Relaxed structures from a DFT study of one Ir atom on free-standing monolayer h-BN with a single B vacancy, at 6% biaxial tension

They can include metastable forms and reference structures, such as a clean host or a free molecule. Learned potentials proposed many of the starting structures, and made any amorphous part.

A slab (B35IrN36, net moment 2 μB), relaxed in r2SCAN+rVV10:
72
Lattice="15.8962 0 0 -7.9481 13.7665 0 0 0 14" pbc="T T F"
B 7.947 0.001 6.601
N 2.665 1.54 6.646
N 5.312 1.532 6.611
N 7.947 1.531 6.605
N 10.582 1.532 6.611
N 13.228 1.54 6.646
B 3.985 2.302 6.623
B 6.627 2.298 6.608
B 9.266 2.298 6.608
B 11.909 2.302 6.623
B -1.355 2.397 6.649
B 1.352 2.397 6.649
N 3.982 3.836 6.611
N 6.625 3.826 6.608
N 9.268 3.826 6.608
N 11.912 3.836 6.611
N -1.349 3.898 6.603
N 1.346 3.898 6.603
B -2.669 4.626 6.602
B -0.001 4.639 6.603
B 2.666 4.626 6.602
B 5.303 4.592 6.608
B 7.947 4.589 6.608
B 10.59 4.592 6.608
N -2.657 6.138 6.599
N -0.001 6.147 6.598
N 2.654 6.138 6.599
N 5.299 6.118 6.605
N 7.947 6.115 6.608
N 10.595 6.118 6.605
B -1.328 6.898 6.598
B 1.326 6.898 6.598
B 3.974 6.883 6.601
B 6.623 6.877 6.608
B 9.271 6.877 6.608
B 11.92 6.883 6.601
N -3.962 8.398 6.599
N -1.322 8.416 6.598
N 1.319 8.415 6.598
N 3.959 8.398 6.599
N 6.617 8.399 6.611
N 9.277 8.399 6.611
B -5.278 9.144 6.602
B 5.275 9.144 6.602
B -2.64 9.169 6.598
B -0.001 9.178 6.598
B 2.637 9.169 6.598
B 7.947 9.164 6.623
N -5.247 10.651 6.603
N -2.626 10.693 6.598
N -0.001 10.703 6.598
N 2.623 10.693 6.598
N 5.245 10.651 6.603
N 7.947 10.688 6.646
B -6.551 11.396 6.649
B -3.932 11.447 6.603
B 3.929 11.447 6.603
B 6.548 11.396 6.649
B -1.312 11.467 6.598
B 1.31 11.467 6.598
N -3.9 12.985 6.603
N -1.306 12.998 6.599
N 1.303 12.998 6.599
N 3.897 12.985 6.603
B -5.197 13.741 6.649
B 5.194 13.741 6.649
B -2.61 13.764 6.602
B 2.607 13.764 6.602
N -0.001 1.797 6.733
N -6.393 12.868 6.732
N 6.39 12.868 6.732
Ir -0.001 0 7.402
